Relaxed surfaces of TiGe2 (Fddd)

Miller indices refer to the conventional cell with roughly a = 8.6 Å, b = 5.0 Å, c = 8.9 Å. A slab's termination, or an adsorbate's site, needn't be the most stable one. Unless it was free, the lattice is the bulk crystal's, which may come from another functional.

A (311) slab (16 Ge and 8 Ti atoms), relaxed in r2SCAN:
24
Lattice="5.0488 0 0 -1.2882 7.8349 0 0 0 22.5131" pbc="T T F"
Ge 3.763 4.624 7.256
Ge 2.444 2.11 7.375
Ti 0.016 7.303 7.569
Ge 2.529 7.809 7.654
Ge 1.216 5.015 7.943
Ti -0.037 2.44 8.075
Ge 3.726 6.217 9.638
Ti 2.513 3.613 9.746
Ge 1.329 1.04 9.775
Ge -0.019 4.058 10.331
Ti 1.233 6.616 10.291
Ge 3.825 1.395 10.356
Ti 0.003 0.034 12.222
Ge 1.255 2.592 12.182
Ge 2.46 5.255 12.157
Ge -0.093 5.61 12.738
Ti 3.772 3.037 12.768
Ge 2.559 0.433 12.875
Ti 1.273 4.21 14.438
Ge 0.02 1.635 14.57
Ge 2.468 6.676 14.859
Ti -0.068 7.182 14.945
Ge 3.841 4.54 15.138
Ge 2.522 2.026 15.257

A (311) slab with H added as an adsorbate (32 Ge, 1 H and 16 Ti atoms), relaxed in r2SCAN with the first 24 atoms held:
49
Lattice="3.7606 7.8349 0 -6.337 7.8349 0 0 0 22.5131" pbc="T T F"
Ge -1.286 4.624 6.006
Ge -2.574 12.458 6.006
Ge -3.893 9.945 6.125
Ge 1.156 9.945 6.125
Ti -5.033 7.303 6.319
Ti 0.016 7.303 6.319
Ge -2.52 7.809 6.404
Ge 2.529 7.809 6.404
Ge -3.833 5.015 6.693
Ge 1.216 5.015 6.693
Ti -0.037 2.44 6.825
Ti -1.325 10.275 6.825
Ge -1.323 6.217 8.388
Ge -2.611 14.052 8.388
Ti -2.536 3.613 8.496
Ge -5.008 8.875 8.525
Ge 0.041 8.875 8.525
Ti -3.824 11.448 8.496
Ti -3.816 6.616 9.041
Ti 1.233 6.616 9.041
Ge -0.019 4.058 9.081
Ge -2.512 9.23 9.106
Ge 2.537 9.23 9.106
Ge -1.307 11.893 9.081
Ge 2.471 5.247 10.919
Ge -2.578 5.254 10.915
Ti -6.303 7.894 10.938
Ge -0.037 10.438 10.935
Ti -1.269 7.853 10.98
Ge -5.067 10.468 10.968
Ti -1.285 3.01 11.465
Ge -0.084 5.583 11.479
Ge 1.262 8.262 11.535
Ge -1.371 13.469 11.489
Ge -3.759 8.297 11.62
Ti -2.532 10.872 11.554
Ti -0.043 12.035 13.173
Ge 0.014 1.681 13.339
Ti 1.244 4.352 13.341
Ge 2.575 6.809 13.31
Ge -1.225 9.434 13.358
Ge -2.555 6.675 13.5
Ti 0.005 7.051 13.737
Ti -5.073 7.238 13.705
Ge -1.306 4.433 13.877
Ge -2.481 12.433 13.928
Ge -3.811 9.9 13.999
Ge 1.258 9.86 14.048
H 0.928 5.697 14.653

A (311) slab with H added as an adsorbate (32 Ge, 1 H and 16 Ti atoms), relaxed in r2SCAN with the first 24 atoms held:
49
Lattice="3.7606 7.8349 0 -6.337 7.8349 0 0 0 22.5131" pbc="T T F"
Ge -1.286 4.624 6.006
Ge -2.574 12.458 6.006
Ge -3.893 9.945 6.125
Ge 1.156 9.945 6.125
Ti -5.033 7.303 6.319
Ti 0.016 7.303 6.319
Ge -2.52 7.809 6.404
Ge 2.529 7.809 6.404
Ge -3.833 5.015 6.693
Ge 1.216 5.015 6.693
Ti -0.037 2.44 6.825
Ti -1.325 10.275 6.825
Ge -1.323 6.217 8.388
Ge -2.611 14.052 8.388
Ti -2.536 3.613 8.496
Ge -5.008 8.875 8.525
Ge 0.041 8.875 8.525
Ti -3.824 11.448 8.496
Ti -3.816 6.616 9.041
Ti 1.233 6.616 9.041
Ge -0.019 4.058 9.081
Ge -2.512 9.23 9.106
Ge 2.537 9.23 9.106
Ge -1.307 11.893 9.081
Ge -2.582 5.25 10.909
Ge 2.458 5.232 10.905
Ge -5.085 10.427 10.921
Ge -0.048 10.418 10.934
Ti -0.007 0.021 10.954
Ti -1.288 7.863 10.998
Ti -1.287 3.03 11.48
Ge -0.082 5.588 11.501
Ge -3.8 8.198 11.495
Ge -1.387 13.431 11.477
Ge 1.259 8.243 11.595
Ti -2.581 10.853 11.604
Ti 1.338 4.171 13.244
Ti 0.016 12.04 13.182
Ge -0.048 1.611 13.252
Ge -1.228 9.473 13.364
Ge -2.556 6.649 13.54
Ge 2.467 6.734 13.638
Ti -5.092 7.21 13.668
Ti -0.062 7.178 13.693
Ge -2.422 12.513 13.826
Ge -1.166 4.515 13.885
Ge -3.872 9.648 13.902
Ge 1.258 9.886 14.037
H -4.323 10.986 14.814

A (311) slab with H added as an adsorbate (32 Ge, 1 H and 16 Ti atoms), relaxed in r2SCAN with the first 24 atoms held:
49
Lattice="3.7606 7.8349 0 -6.337 7.8349 0 0 0 22.5131" pbc="T T F"
Ge -1.286 4.624 6.006
Ge -2.574 12.458 6.006
Ge -3.893 9.945 6.125
Ge 1.156 9.945 6.125
Ti -5.033 7.303 6.319
Ti 0.016 7.303 6.319
Ge -2.52 7.809 6.404
Ge 2.529 7.809 6.404
Ge -3.833 5.015 6.693
Ge 1.216 5.015 6.693
Ti -0.037 2.44 6.825
Ti -1.325 10.275 6.825
Ge -1.323 6.217 8.388
Ge -2.611 14.052 8.388
Ti -2.536 3.613 8.496
Ge -5.008 8.875 8.525
Ge 0.041 8.875 8.525
Ti -3.824 11.448 8.496
Ti -3.816 6.616 9.041
Ti 1.233 6.616 9.041
Ge -0.019 4.058 9.081
Ge -2.512 9.23 9.106
Ge 2.537 9.23 9.106
Ge -1.307 11.893 9.081
Ge -2.586 5.244 10.901
Ge 2.467 5.251 10.898
Ti -1.276 7.856 10.939
Ge -5.082 10.43 10.916
Ge -0.041 10.429 10.929
Ti 0.011 0.064 11.019
Ti -1.27 3.041 11.519
Ge -0.089 5.62 11.47
Ge -3.768 8.21 11.548
Ge -1.39 13.432 11.473
Ge 1.262 8.275 11.611
Ti -2.578 10.862 11.62
Ti 1.244 4.24 13.159
Ti -0.014 12.045 13.199
Ge -1.245 9.415 13.285
Ge -0.015 1.658 13.396
Ge -2.601 6.723 13.596
Ge 2.448 6.723 13.617
Ti -5.128 7.184 13.651
Ti -0.079 7.169 13.689
Ge -1.227 4.561 13.873
Ge -2.468 12.49 13.855
Ge -3.889 9.803 13.967
Ge 1.239 9.889 14.03
H -3.563 9.933 15.477
